Relaxed structures: amorphous SiO2/HfO2 with an oxide layer of 75% Sr and 25% Yb

Each slab has the added oxide between SiO2 below and HfO2 above. Learned potentials melted, quenched and relaxed it. DFT then relaxed only its middle, for up to 12 steps.

A slab (Hf24O105Si24Sr6Yb2), relaxed in r2SCAN:
161
Lattice="10.5 0 0 0 10.5 0 0 0 29" pbc="T T F"
O 1.267 0.123 5.177
O 2.345 2.781 5.349
O 0.49 7.967 5.282
O 6.557 0.323 5.372
O 9.202 10.196 5.418
O 3.813 0.568 5.489
O 9.549 5.747 5.67
Si 0.176 9.542 5.749
Si 2.338 1.19 5.807
O 1.743 5.409 5.834
O 5.148 8.707 5.778
O 7.135 4.186 5.995
Si 5.132 10.328 6.034
O 4.388 4.452 6.062
Si 0.481 6.482 6.067
O 7.004 6.656 6.091
Si 2.765 4.144 6.204
Si 7.849 10.387 6.302
Si 8.097 5.47 6.371
Si 6.256 7.944 6.709
Si 5.749 4.013 6.886
O 7.51 8.94 6.973
O 1.971 1.234 7.39
O 5.652 2.505 7.44
O 0.181 9.492 7.363
O 7.8 0.941 7.564
O 0.517 6.892 7.641
O 5.297 0.058 7.66
O 2.685 3.723 7.775
O 8.501 5.274 7.946
O 5.387 7.601 8.04
Si 6.307 1.23 8.211
O 5.978 4.854 8.276
Si 0.326 8.301 8.432
Si 2.272 2.344 8.52
Si 7.308 5.131 9.104
O 1.865 8.572 9.089
O 0.95 2.626 9.372
O 3.463 1.938 9.578
Si 5.59 7.48 9.636
O 9.841 8.101 9.665
O 6.471 1.481 9.785
O 6.844 6.446 9.925
O 4.056 7.112 10.147
O 7.547 3.908 10.161
Si 2.689 7.998 10.367
O 6.08 8.794 10.449
Si 6.563 2.731 10.818
Sr 0.334 4.182 10.94
O 1.518 7.046 11.047
Si 3.612 2.428 11.129
O 5.052 3.241 11.147
Si 10.46 7.625 11.118
O 3.108 9.151 11.421
O 9.623 6.358 11.591
O 2.426 3.266 11.811
Si 6.529 8.791 12.035
O 10.482 8.997 11.994
O 3.704 1.075 12.092
O 7.232 2.249 12.197
O 7.927 9.608 12.198
O 6.554 7.299 12.631
Si 3.84 10.026 12.592
O 5.389 9.654 12.803
Si 9.305 9.477 13.041
O 9.066 3.913 13.133
Yb 8.249 6.02 13.145
Sr 1.327 1.319 13.153
Si 7.593 3.277 13.428
O 6.618 4.599 13.418
Sr 4.612 5.935 13.746
O 9.823 0.172 13.939
O 9.081 8.1 13.899
O 3.085 9.831 14.003
O 7.366 2.551 14.86
O 9.032 6.033 15.184
O 1.677 1.929 15.328
O 2.468 6.273 15.448
O 5.324 7.479 15.454
Si 9.301 7.591 15.451
O 0.332 7.949 15.906
Yb 3.967 9.181 15.964
O 4.848 0.717 16.055
O 4.498 3.296 16.074
O 8.239 8.394 16.335
Hf 6.112 2.197 16.377
Sr 10.293 0.302 16.471
Si 1.577 7.06 16.525
Hf 3.071 1.742 16.594
Sr 9.416 4.154 16.659
Hf 6.489 7.509 16.986
O 2.547 10.445 17.244
O 7.924 2.244 17.448
Sr 3.373 4.888 17.394
O 2.595 8.011 17.371
O 0.953 5.98 17.64
O 7.714 5.952 17.612
O 5.454 9.082 17.627
O 0.234 2.378 17.683
O 5.192 6.284 18.109
O 5.676 2.483 18.438
O 2.787 2.565 18.46
O 0.333 9.479 18.542
O 7.727 9.414 19
Hf 2.394 9.466 19.051
O 9.437 4.56 19.268
Hf 7.677 2.32 19.387
O 4.1 0.337 19.521
Hf 0.674 2.363 19.511
Hf 7.917 5.868 19.503
Hf 0.469 6.005 19.64
Hf 5.721 9.542 19.566
O 9.343 1.184 19.793
Hf 4.304 2.429 19.801
O 9.349 7.277 19.834
O 3.99 8.276 19.77
O 4.058 4.463 19.861
Hf 4.623 6.401 19.947
Hf 9.441 9.493 19.851
O 1.584 0.673 20.179
O 6.619 0.846 20.248
O 6.996 4.15 20.196
O 1.361 4.23 20.189
O 6.504 7.419 20.166
O 1.57 7.618 20.163
O 0.192 2.449 21.799
O 5.438 2.455 21.804
O 5.435 5.949 21.789
O 0.183 5.953 21.802
O 0.185 9.443 21.804
O 5.438 9.444 21.797
O 2.716 2.447 21.998
O 7.964 2.451 21.992
O 2.709 5.949 21.991
O 7.962 5.951 22.001
O 2.713 9.447 21.992
O 7.963 9.452 22.005
Hf 1.6 0.697 22.284
Hf 6.851 0.701 22.288
Hf 1.599 4.198 22.282
Hf 6.848 4.201 22.282
Hf 1.595 7.698 22.286
Hf 6.85 7.7 22.283
Hf 4.184 2.448 23.387
Hf 9.435 2.451 23.381
Hf 4.185 5.948 23.374
Hf 9.433 5.95 23.39
Hf 4.184 9.445 23.38
Hf 9.436 9.449 23.391
O 0.229 0.7 23.754
O 3.037 0.696 23.811
O 5.477 0.698 23.755
O 8.289 0.707 23.816
O 0.228 4.202 23.754
O 3.037 4.199 23.808
O 5.478 4.205 23.755
O 8.286 4.199 23.811
O 0.227 7.7 23.764
O 3.037 7.698 23.807
O 5.477 7.695 23.75
O 8.285 7.701 23.816

A slab (Hf24O105Si24Sr6Yb2), relaxed in r2SCAN:
161
Lattice="10.5 0 0 0 10.5 0 0 0 29" pbc="T T F"
O 7.506 3.908 5.199
O 5.923 6.235 5.388
O 10.264 2.8 5.476
Si 8.931 3.667 5.985
O 4.933 3.802 6.032
Si 6.281 4.722 5.96
O 3.517 6.931 6.017
O 5.306 8.948 6.03
O 1.143 0.468 6.106
O 2.437 2.69 6.113
O 4.754 1.205 6.324
O 9.44 5.187 6.295
Si 5.055 7.336 6.254
Si 0.943 2.064 6.391
O 1.452 8.335 6.512
Si 3.985 2.627 6.661
O 1.377 5.684 6.837
Si 2.263 7.018 7.021
Si 4.836 10.209 6.989
Si 1.723 9.815 7.091
O 8.547 2.899 7.368
O 6.855 5.044 7.449
O 3.308 9.922 7.416
Si 10.419 5.594 7.516
O 5.298 7.05 7.841
O 0.447 2.175 7.961
O 3.798 2.827 8.265
O 10.167 6.987 8.293
O 5.816 10.239 8.295
Si 6.586 6.3 8.434
Si 9.658 3 8.546
O 7.691 7.498 8.499
O 1.031 9.946 8.513
O 2.628 7.058 8.601
O 10.247 4.505 8.698
Si 9.041 7.613 9.315
Si 4.564 2.619 9.695
O 9.467 9.087 9.724
O 8.848 2.311 9.766
O 6.173 2.978 9.791
Si 0.541 9.443 9.943
Si 5.561 10.389 9.911
O 6.295 5.939 9.997
O 4.46 1.063 10.088
Si 2.39 6.902 10.165
O 1.945 5.391 10.472
O 1.21 8.019 10.454
Si 7.594 2.903 10.59
O 6.932 0.254 10.692
O 3.756 3.503 10.748
O 8.668 6.843 10.737
O 4.951 9.113 10.65
O 0.877 3.132 10.846
O 8.131 4.405 10.918
O 0.663 0.076 11.067
Si 2.221 3.854 11.176
Si 7.396 5.845 11.183
O 3.637 7.059 11.157
Sr 10.42 5.439 11.742
Si 4.254 8.387 11.918
O 7.482 2.28 12.108
Si 7.368 0.594 12.249
O 8.869 10.491 12.425
Si 10.47 0.281 12.512
O 2.896 9.149 12.452
O 7.091 5.843 12.742
O 2.325 4.083 12.795
O 5.105 7.838 13.117
O 1.212 7.047 13.223
O 6.427 0.24 13.446
O 0.18 1.586 13.381
Si 1.78 8.53 13.489
O 0.543 9.589 13.516
O 9.821 4.582 13.841
Sr 3.427 5.926 13.784
Yb 7.874 4.184 14.066
Yb 0.933 3.342 14.294
O 2.587 8.357 14.902
Sr 6.561 7.687 15.012
Sr 9.884 0.382 15.536
Sr 10.306 6.534 15.625
Sr 6.049 0.871 15.721
O 7.801 2.791 15.679
O 1.568 4.856 15.69
O 7.823 5.447 15.734
O 4.453 6.678 15.774
Si 3.631 8.009 16.095
O 7.845 9.6 16.137
O 0.55 2.456 16.22
O 4.697 9.241 16.296
O 0.421 8.815 16.402
Hf 7.744 4.027 17.265
Hf 1.252 3.835 17.428
O 5.999 2.771 17.636
O 2.909 7.969 17.59
O 3.011 2.685 17.721
O 9.825 4.895 17.782
O 6.171 5.229 17.948
O 9.81 0.111 18.011
O 6.201 0.16 18.048
O 2.841 5.199 18.006
Hf 1.036 9.288 18.131
Hf 8.009 9.431 18.067
O 2.765 10.444 18.09
Hf 4.479 3.983 18.323
O 9.113 7.819 18.412
O 6.43 8.155 18.36
Hf 4.595 9.32 18.418
O 8.193 2.61 18.94
O 0.898 2.564 19.162
O 1.005 7.689 19.321
Hf 2.717 1.464 19.403
Hf 6.327 1.584 19.41
Hf 9.847 6.265 19.396
Hf 2.705 6.585 19.411
Hf 9.788 1.438 19.51
Hf 6.157 6.535 19.468
O 4.377 7.775 19.681
O 4.535 2.621 19.773
O 7.992 0.153 19.921
O 4.525 5.3 19.939
O 7.981 5.608 19.923
O 1.005 0.129 19.962
O 4.528 0.143 19.953
O 1.065 5.295 19.963
O 2.761 1.301 21.575
O 6.262 1.305 21.575
O 9.762 1.3 21.576
O 2.76 6.548 21.559
O 9.764 6.549 21.562
O 6.257 6.552 21.558
O 2.761 4.019 21.759
O 6.263 4.023 21.762
O 9.765 4.019 21.757
O 2.76 9.274 21.766
O 6.262 9.277 21.769
O 9.76 9.273 21.766
Hf 1.013 5.135 22.041
Hf 4.511 5.135 22.04
Hf 8.014 5.135 22.038
Hf 1.011 10.387 22.058
Hf 4.511 10.387 22.057
Hf 8.012 10.389 22.059
Hf 2.76 7.794 23.148
Hf 6.26 7.795 23.148
Hf 9.761 7.797 23.149
Hf 2.762 2.551 23.157
Hf 6.263 2.553 23.157
Hf 9.764 2.553 23.156
O 1.014 1.254 23.534
O 4.512 1.253 23.532
O 8.012 1.255 23.534
O 1.014 6.499 23.517
O 4.51 6.498 23.516
O 8.009 6.5 23.512
O 1.011 3.697 23.575
O 4.511 3.696 23.573
O 8.015 3.698 23.572
O 1.009 8.941 23.579
O 4.509 8.939 23.577
O 8.012 8.941 23.581

A slab (Hf24O105Si24Sr6Yb2), relaxed in r2SCAN:
161
Lattice="10.5 0 0 0 10.5 0 0 0 29" pbc="T T F"
O 0.204 5.249 5.176
O 2.096 7.242 5.309
O 9.776 2.42 5.43
O 10 7.893 5.531
O 7.37 8.236 5.514
O 7.091 1.838 5.576
O 4.869 7.239 5.645
O 8.949 10.359 5.64
Si 0.604 6.722 5.796
Si 10.411 3.842 6.012
Si 8.625 1.405 6.062
Si 8.78 8.806 6.112
O 4.255 3.054 6.181
Si 3.409 7.758 6.154
O 3.461 9.398 6.178
Si 6.324 7.329 6.366
Si 5.748 2.313 6.463
O 1.421 3.504 6.595
O 7.015 5.874 6.556
O 9.135 4.276 6.925
O 5.224 0.851 6.985
Si 2.862 2.906 7.102
Si 3.783 0.12 7.209
O 2.651 1.291 7.172
O 6.499 3.457 7.335
Si 7.624 4.631 7.38
O 0.657 6.54 7.413
O 3.221 7.095 7.632
O 8.755 1.414 7.705
O 6.136 8.044 7.83
O 8.639 8.682 7.761
Si 1.826 6.92 8.455
O 3.176 3.6 8.56
Si 7.291 8.768 8.72
O 3.758 9.966 8.67
O 7.843 4.937 8.943
O 7.026 10.352 8.968
Si 8.23 0.975 9.165
O 1.668 8.364 9.26
O 1.82 5.681 9.553
O 7.68 2.34 9.818
Si 2.627 9.64 9.813
Si 2.85 4.418 9.894
O 1.913 0.628 10.036
O 7.382 7.956 10.048
O 9.383 0.288 10.069
Si 7.768 3.919 10.274
O 4.135 5.108 10.524
O 2.214 3.325 10.913
Si 1.8 1.742 11.247
O 6.36 3.952 11.153
O 3.27 9.247 11.229
O 8.945 4.259 11.278
O 0.237 1.927 11.616
Sr 10.458 6.071 11.58
Si 7.181 7.637 11.618
Si 9.774 0.59 11.653
Si 5.28 5.046 11.693
O 6.041 6.47 11.724
Sr 5.33 0.34 12.141
O 8.646 7.321 12.129
O 6.481 8.834 12.444
O 0.18 9.931 12.371
O 8.434 0.853 12.469
O 2.701 1.256 12.501
O 4.648 4.833 13.139
O 1.808 7.256 13.077
Yb 2.191 9.452 13.056
Sr 8.124 3.101 13.492
O 6.111 1.796 13.813
Sr 8.562 9.249 13.765
Sr 3.061 3.22 14.117
Sr 5.113 7.325 14.057
O 3.983 9.62 14.235
Si 1.227 6.662 14.469
O 10.181 7.234 14.537
O 1.218 5.034 14.612
O 7.406 7.149 14.628
O 9.022 4.968 14.915
O 9.702 2.338 15.219
Si 8.774 6.546 15.18
Si 5.979 1.676 15.405
O 2.201 7.239 15.635
O 4.352 1.889 15.688
O 1.799 9.876 15.839
O 6.09 0.057 15.956
O 1.528 2.471 15.978
Hf 10.499 3.994 16.022
O 9.105 9.902 16.011
O 6.975 2.65 16.181
Hf 3.997 10.419 16.153
Hf 0.037 0.83 16.253
O 8.873 6.951 16.737
Si 2.103 8.452 16.73
O 3.664 8.67 17.232
Hf 7.78 9.982 17.521
O 9.017 4.404 17.635
O 9.042 1.295 17.652
O 1.042 4.342 17.753
O 0.965 8.179 17.778
O 6.669 8.128 17.939
O 3.784 0.749 18.037
O 0.952 0.891 18.005
O 6.429 4.674 18.029
Yb 2.278 2.532 18.069
Hf 7.636 2.888 18.182
Hf 7.704 6.263 18.153
O 6.692 1.022 18.309
O 4.014 6.351 19.045
O 9.015 9.57 19.044
O 3.959 3.104 19.186
Hf 5.157 7.957 19.337
Hf 10.365 4.566 19.397
O 9.115 6.392 19.449
Hf 10.155 1.002 19.494
Hf 5.091 1.237 19.458
Hf 5.017 4.723 19.501
Hf 0.003 8.056 19.5
O 9.066 2.844 19.65
O 1.062 2.777 19.914
O 6.345 2.906 19.932
O 6.393 6.444 19.943
O 5.668 9.822 19.934
O 1.004 6.3 19.983
O 0.885 9.827 20.052
O 5.071 1.093 21.581
O 10.323 1.094 21.58
O 5.071 4.593 21.583
O 10.322 4.592 21.578
O 5.072 8.092 21.579
O 10.321 8.099 21.579
O 2.35 1.097 21.774
O 7.6 1.091 21.78
O 2.35 4.596 21.776
O 7.598 4.59 21.776
O 2.349 8.098 21.772
O 7.599 8.094 21.778
Hf 1.236 2.846 22.063
Hf 6.484 2.84 22.066
Hf 1.236 6.348 22.06
Hf 6.485 6.342 22.065
Hf 1.233 9.848 22.061
Hf 6.485 9.843 22.066
Hf 3.819 1.094 23.166
Hf 9.073 1.092 23.168
Hf 3.821 4.595 23.168
Hf 9.072 4.591 23.163
Hf 3.819 8.096 23.163
Hf 9.072 8.095 23.166
O 5.116 2.843 23.54
O 10.367 2.846 23.536
O 5.118 6.347 23.539
O 10.368 6.347 23.533
O 5.11 9.843 23.534
O 10.363 9.848 23.535
O 2.674 2.847 23.592
O 7.925 2.843 23.593
O 2.675 6.348 23.587
O 7.927 6.342 23.588
O 2.669 9.847 23.591
O 7.921 9.843 23.599

A slab (Hf24O105Si24Sr6Yb2), relaxed in r2SCAN:
161
Lattice="10.5 0 0 0 10.5 0 0 0 29" pbc="T T F"
O 7.592 0.254 5.248
O 5.003 0.852 5.239
O 8.409 8.034 5.253
O 2.281 0.068 5.525
O 10.147 10.115 5.474
O 7.334 5.437 5.625
O 4.732 4.597 5.688
O 6.743 2.852 5.794
Si 8.635 9.6 5.776
Si 6.46 1.243 5.908
Si 3.574 0.929 6.037
O 3.147 2.494 5.992
O 2.041 4.934 5.962
O 9.927 5.965 6.058
Si 8.407 6.592 6.084
Si 6.264 4.363 6.243
Si 3.355 4.049 6.377
Si 0.918 10.482 6.423
Si 0.693 5.272 6.829
O 0.814 1.424 7.145
O 8.428 9.501 7.385
O 3.861 0.274 7.512
O 6.341 0.931 7.501
O 0.218 3.897 7.494
O 7.872 6.981 7.576
O 0.94 9.397 7.627
O 5.873 8.886 7.692
O 6.105 4.55 7.875
O 3.555 4.084 8.002
O 1.153 6.205 8.057
Si 7.405 8.448 8.08
Si 0.314 2.493 8.235
Si 5.293 10.36 8.153
O 9.287 2.164 8.629
Si 4.897 4.13 8.916
Si 0.518 9.539 9.208
O 1.326 2.521 9.49
O 5.3 2.69 9.53
O 9.56 10.192 9.479
Si 1.234 6.59 9.645
O 5.27 0.098 9.743
O 7.388 8.324 9.692
O 0.596 8.082 9.83
Si 8.986 1.168 9.89
O 4.782 5.143 10.119
O 1.525 10.498 10.149
O 2.73 6.692 10.242
O 7.481 1.314 10.362
Si 5.869 1.501 10.468
O 0.343 5.67 10.617
Si 1.114 1.51 10.735
O 4.997 7.688 10.824
Si 4.108 6.293 11.05
O 10.027 1.535 11.105
Si 6.647 7.811 11.059
O 7.096 6.3 11.492
Sr 3.743 9.999 11.613
O 5.26 1.506 11.915
O 2.069 1.854 11.97
O 6.896 8.858 12.228
Si 0.287 5.551 12.265
O 0.55 3.976 12.472
O 4.069 5.782 12.55
O 9.289 5.961 12.768
Si 7.68 5.699 12.909
O 1.246 6.525 13.093
Si 1.36 2.804 13.234
O 7.269 4.208 13.334
Sr 4.873 3.472 13.379
O 4.407 9.44 13.675
O 0.338 1.808 13.924
Sr 0.071 8.441 13.858
O 2.538 3.328 14.172
O 7.143 6.646 14.159
Yb 6.249 8.611 14.208
Sr 8.595 2.205 14.661
O 2.038 9.306 14.788
Sr 2.966 5.883 14.901
O 7.603 10.011 14.912
Si 3.616 9.393 15.127
O 5.085 4.354 15.703
O 4.352 8.001 15.7
O 4.03 0.307 15.84
Sr 1.709 1.227 15.824
O 8.833 4.155 15.944
Yb 7.069 5.312 15.883
O 9.327 8.174 15.886
O 9.734 0.407 16.003
Si 8.687 9.667 16.049
O 0.384 5.9 17.503
O 3.185 5.874 17.499
O 5.763 6.096 17.504
O 5.641 2.319 17.598
O 0.407 2.43 17.572
O 3.128 2.454 17.554
O 8.319 6.01 17.638
O 8.189 9.682 17.595
Hf 4.522 4.098 17.704
O 3.042 9.352 17.709
O 5.596 9.406 17.683
O 8.4 2.333 17.773
Hf 9.642 4.155 17.835
Hf 4.475 0.639 17.91
Hf 4.453 7.705 17.929
O 0.219 9.413 17.886
Hf 9.796 7.558 17.969
Hf 9.749 0.77 18.148
Hf 1.869 5.855 19.095
Hf 7.005 2.416 19.174
Hf 1.866 2.503 19.164
O 5.955 4.218 19.18
Hf 7.035 5.983 19.202
Hf 1.77 9.385 19.213
Hf 6.972 9.44 19.231
O 0.711 4.186 19.326
O 5.936 0.669 19.439
O 0.742 7.551 19.399
O 0.773 0.756 19.46
O 3.264 4.174 19.548
O 5.909 7.681 19.457
O 3.264 0.699 19.574
O 8.47 4.229 19.568
O 3.243 7.603 19.59
O 8.484 7.732 19.559
O 8.46 0.618 19.692
O 2.1 2.427 21.263
O 7.349 2.431 21.274
O 2.097 5.931 21.267
O 7.345 5.933 21.28
O 2.096 9.422 21.263
O 7.343 9.426 21.276
O 4.629 2.427 21.464
O 9.876 2.429 21.468
O 4.628 5.927 21.461
O 9.874 5.928 21.468
O 4.625 9.424 21.469
O 9.872 9.424 21.472
Hf 3.515 0.675 21.746
Hf 3.513 4.176 21.746
Hf 3.51 7.675 21.749
Hf 8.764 0.676 21.758
Hf 8.761 4.177 21.761
Hf 8.758 7.676 21.762
Hf 0.854 2.425 22.851
Hf 6.099 2.425 22.858
Hf 0.848 5.925 22.854
Hf 6.093 5.926 22.861
Hf 0.852 9.422 22.853
Hf 6.097 9.424 22.861
O 2.147 0.673 23.217
O 7.394 0.678 23.229
O 2.147 4.172 23.22
O 7.393 4.173 23.235
O 2.147 7.678 23.227
O 7.393 7.68 23.24
O 4.952 0.677 23.28
O 10.207 0.676 23.28
O 4.95 4.178 23.277
O 10.206 4.179 23.282
O 4.95 7.672 23.28
O 10.204 7.673 23.284

A slab (Hf24O105Si24Sr6Yb2), relaxed in r2SCAN:
161
Lattice="10.5 0 0 0 10.5 0 0 0 29" pbc="T T F"
O 1.678 7.81 5.115
O 2.26 10.498 5.348
O 1.025 2.388 5.558
O 1.518 5.007 5.613
O 9.948 6.637 5.58
O 4.038 8.484 5.767
O 7.526 5.428 5.886
Si 1.042 6.544 5.897
Si 2.509 8.99 5.873
Si 2.102 1.363 6.223
O 3.497 2.172 6.213
O 5.216 6.1 6.248
O 5.747 3.474 6.288
Si 0.705 3.779 6.332
O 9.637 4.157 6.306
O 5.687 0.768 6.373
Si 9.001 5.64 6.435
Si 6.244 4.941 6.734
Si 4.978 2.168 6.827
Si 4.938 7.596 6.776
O 6.199 8.6 7.048
O 2.074 9.091 7.426
O 1.365 6.654 7.496
Si 6.011 10.142 7.514
O 1.629 1.094 7.772
O 0.963 3.523 7.935
O 8.922 6.267 7.927
O 4.189 7.248 8.144
O 7.383 0.137 8.182
O 9.574 1.588 8.231
O 6.573 4.87 8.341
Si 1.471 7.997 8.421
O 4.911 2.234 8.471
O 4.709 10.22 8.54
Si 0.591 2.062 8.575
O 10.448 8.305 8.848
Si 8.236 1.189 9.05
Si 9.138 7.359 9.113
O 7.463 2.59 9.175
O 7.732 8.131 9.433
Si 4.682 0.975 9.562
Si 6.843 3.971 9.663
Si 3.933 7.301 9.741
O 2.385 7.87 9.769
O 0.852 2.147 10.157
O 5.125 8.222 10.368
O 8.591 0.489 10.454
O 5.994 0.852 10.464
O 3.946 5.92 10.547
O 3.486 0.749 10.625
O 5.554 3.862 10.645
O 9.515 6.707 10.588
O 8.009 4.55 10.655
Si 6.697 8.119 10.726
O 2.922 3.581 10.969
Si 7.234 0.412 11.381
Si 4.189 4.52 11.362
Si 1.533 2.882 11.462
Si 8.407 5.897 11.487
O 6.98 6.722 11.466
O 7.084 9.33 11.74
Si 3.119 0.426 12.207
O 0.576 3.71 12.388
O 7.365 1.485 12.503
O 1.96 1.586 12.469
Sr 0.212 8.794 12.586
O 2.474 9.544 12.642
O 4.517 4.582 12.921
O 8.756 5.658 12.995
Sr 6.868 3.851 13.056
O 4.385 0.751 13.189
O 9.715 10.427 14.022
Yb 0.666 1.905 14.348
Sr 0.085 5.035 14.428
Yb 8.109 1.284 14.463
O 9.293 2.924 14.521
Si 5.157 0.842 14.628
O 6.055 2.177 14.673
O 5.985 9.91 14.848
O 0.551 8.153 14.857
O 1.702 3.462 15.074
Sr 2.775 9.187 15.544
Sr 3.866 3.62 15.563
O 4.146 0.956 15.865
O 7.969 8.406 15.911
Hf 9.874 9.453 15.897
O 0.975 0.426 15.992
Si 6.46 8.957 16.141
O 8.308 0.403 16.277
O 5.504 7.65 16.464
Sr 8.175 6.328 17.338
O 10.282 7.794 17.487
O 6.183 9.898 17.509
O 6.041 5.004 17.566
O 2.958 5.102 17.63
O 10.251 5.064 17.565
O 2.834 7.611 17.604
O 2.937 2.338 17.707
O 9.946 2.299 17.742
O 6.419 2.107 17.779
O 2.927 10.284 17.816
O 9.971 10.268 17.927
Hf 1.19 1.144 18.014
Hf 4.601 1.153 18.024
Hf 4.572 6.365 17.963
Hf 8.281 1.197 18.089
Hf 1.194 6.411 18.093
O 8.065 7.956 19.111
Hf 6.443 3.783 19.209
Hf 9.918 3.825 19.187
Hf 2.913 3.749 19.254
O 4.788 7.878 19.283
Hf 9.92 8.853 19.279
Hf 2.905 8.971 19.275
Hf 6.45 9.04 19.361
O 1.181 2.671 19.463
O 4.659 2.677 19.454
O 8.183 2.707 19.471
O 8.154 5.133 19.627
O 1.188 7.82 19.592
O 1.212 5.186 19.713
O 4.604 5.232 19.705
O 1.231 10.389 19.701
O 4.714 10.428 19.689
O 8.051 10.441 19.694
O 2.917 9.275 21.347
O 6.415 9.277 21.348
O 9.918 9.28 21.346
O 2.915 4.025 21.358
O 6.418 4.025 21.36
O 9.918 4.026 21.361
O 2.916 1.301 21.542
O 6.417 1.301 21.545
O 9.917 1.306 21.543
O 9.918 6.552 21.541
O 2.917 6.549 21.553
O 6.418 6.549 21.551
Hf 1.166 0.186 21.829
Hf 4.665 0.185 21.828
Hf 8.167 0.188 21.828
Hf 1.166 5.434 21.842
Hf 4.667 5.435 21.843
Hf 8.168 5.434 21.843
Hf 2.917 2.767 22.938
Hf 6.417 2.767 22.94
Hf 9.917 2.768 22.941
Hf 2.917 8.023 22.934
Hf 6.418 8.024 22.934
Hf 9.918 8.022 22.928
O 1.168 4.06 23.314
O 4.665 4.06 23.312
O 8.166 4.06 23.316
O 1.166 9.313 23.3
O 4.665 9.314 23.301
O 8.163 9.313 23.297
O 1.167 1.618 23.36
O 4.665 1.618 23.358
O 8.167 1.618 23.362
O 1.162 6.873 23.363
O 4.667 6.873 23.366
O 8.171 6.874 23.363

A slab (Hf24O105Si24Sr6Yb2), relaxed in r2SCAN:
161
Lattice="10.5 0 0 0 10.5 0 0 0 29" pbc="T T F"
O 5.72 2.302 5.218
O 0.426 2.668 5.153
O 3.056 2.138 5.275
O 8.345 2.953 5.305
O 6.562 4.777 5.783
Si 6.883 3.196 5.913
Si 9.728 3.36 6.013
Si 4.426 1.811 6.066
Si 1.737 2.535 6.108
O 10.031 4.957 6.138
O 4.343 6.039 6.107
O 3.531 8.483 6.186
O 1.696 6.511 6.286
O 4.562 0.267 6.442
Si 3.181 6.99 6.688
Si 5.746 5.693 6.832
O 1.871 3.975 6.877
Si 0.891 5.282 6.978
O 1.403 1.349 7.184
O 6.633 6.939 7.32
Si 4.098 9.515 7.309
O 4.299 2.592 7.489
O 6.863 2.815 7.508
O 9.836 2.84 7.567
O 9.449 0.381 8.042
Si 0.095 1.511 8.14
O 5.412 4.876 8.193
O 5.341 8.984 8.198
Si 5.512 3.273 8.308
O 3.284 7.019 8.322
O 7.892 8.933 8.37
O 0.522 5.616 8.517
Si 6.588 8.017 8.524
O 2.936 9.624 8.46
Si 8.592 10.16 9.202
Si 2.813 8.248 9.342
O 0.391 1.638 9.709
O 1.338 7.783 9.79
O 5.527 2.92 9.889
O 7.541 0.572 9.983
Si 0.734 6.288 9.956
O 6.429 7.353 9.988
O 9.744 9.832 10.378
Sr 8.266 2.849 10.505
O 9.739 6.452 10.545
O 3.743 8.418 10.636
O 1.661 5.301 10.834
Si 0.208 0.603 11.021
O 6.262 4.972 11.163
Si 5.302 3.659 11.362
Si 6.337 6.573 11.404
O 1.483 0.036 11.746
O 3.825 4.13 11.709
O 1.49 2.796 11.828
Si 2.203 4.192 11.908
O 9.616 1.396 11.97
Si 9.221 6.147 12.056
O 9.178 4.562 12.242
O 7.742 6.883 12.175
Si 3.756 8.062 12.216
O 5.098 7.078 12.316
Sr 7.959 9.97 12.292
O 6.063 2.701 12.419
O 2.363 7.278 12.562
O 10.19 6.986 13.06
Yb 10.368 3.038 13.309
O 3.901 9.206 13.305
O 1.762 4.679 13.43
Si 1.128 7.61 13.572
Yb 2.305 0.281 13.741
O 4.202 1.464 13.838
Si 5.705 2.066 13.965
O 6.871 0.871 14.124
O 0.953 9.084 14.101
O 8.217 9.182 14.517
O 8.94 2.455 14.676
O 1.097 1.884 14.829
Si 1.462 5.092 15.003
O 1.384 6.738 14.954
O 5.735 3.136 15.152
Si 7.59 10.423 15.32
O 0.03 4.44 15.379
Sr 4.261 8.376 15.64
Sr 3.495 2.328 16.018
O 2.666 4.686 15.954
Sr 9.667 7.846 15.957
O 6.262 9.926 16.147
O 2.846 10.326 16.076
Hf 10.075 2.288 16.16
O 8.805 0.457 16.358
Sr 6.302 4.695 17.094
O 8.344 6.144 17.494
O 4.126 6.464 17.5
O 8.64 3.279 17.618
O 0.603 0.964 17.686
O 0.907 3.575 17.797
O 0.902 6.21 17.78
O 0.674 8.912 17.827
O 4.205 3.743 17.877
O 8.032 8.807 17.887
Hf 2.706 5.108 18.027
O 4.296 9.053 17.984
Hf 2.361 10.116 17.969
Hf 6.133 10.05 18.14
O 5.064 1.189 18.173
Hf 9.819 4.998 18.181
Hf 9.481 10.283 18.394
O 7.624 0.725 18.779
O 2.675 1.243 19.156
O 6.172 6.425 19.256
Hf 7.901 7.402 19.334
Hf 4.441 7.484 19.308
Hf 0.97 2.332 19.382
Hf 4.363 2.533 19.404
Hf 8.098 2.5 19.45
Hf 0.919 7.562 19.423
O 2.687 6.425 19.621
O 9.68 6.396 19.674
O 9.777 1.248 19.77
O 6.261 3.363 19.775
O 6.169 8.911 19.849
O 2.497 8.968 19.79
O 2.603 3.716 19.865
O 9.726 3.78 19.887
O 9.688 8.939 19.903
O 0.929 2.51 21.517
O 4.431 2.51 21.513
O 7.939 2.508 21.517
O 0.928 7.762 21.506
O 4.43 7.762 21.507
O 7.934 7.757 21.509
O 0.927 5.036 21.709
O 4.428 5.035 21.71
O 7.931 5.034 21.709
O 0.928 10.289 21.7
O 4.433 10.288 21.703
O 7.932 10.285 21.698
Hf 2.676 3.921 21.999
Hf 6.179 3.923 22
Hf 9.679 3.917 22.003
Hf 2.678 9.174 21.987
Hf 6.181 9.171 21.99
Hf 9.68 9.168 21.986
Hf 0.928 1.253 23.096
Hf 4.431 1.257 23.095
Hf 7.932 1.25 23.096
Hf 0.927 6.509 23.092
Hf 4.427 6.51 23.093
Hf 7.93 6.507 23.095
O 2.679 0.107 23.515
O 6.184 0.106 23.519
O 9.678 0.102 23.516
O 2.681 2.548 23.47
O 6.179 2.549 23.47
O 9.68 2.545 23.478
O 2.676 5.36 23.523
O 6.179 5.362 23.522
O 9.677 5.358 23.526
O 2.676 7.801 23.459
O 6.175 7.803 23.465
O 9.679 7.8 23.465
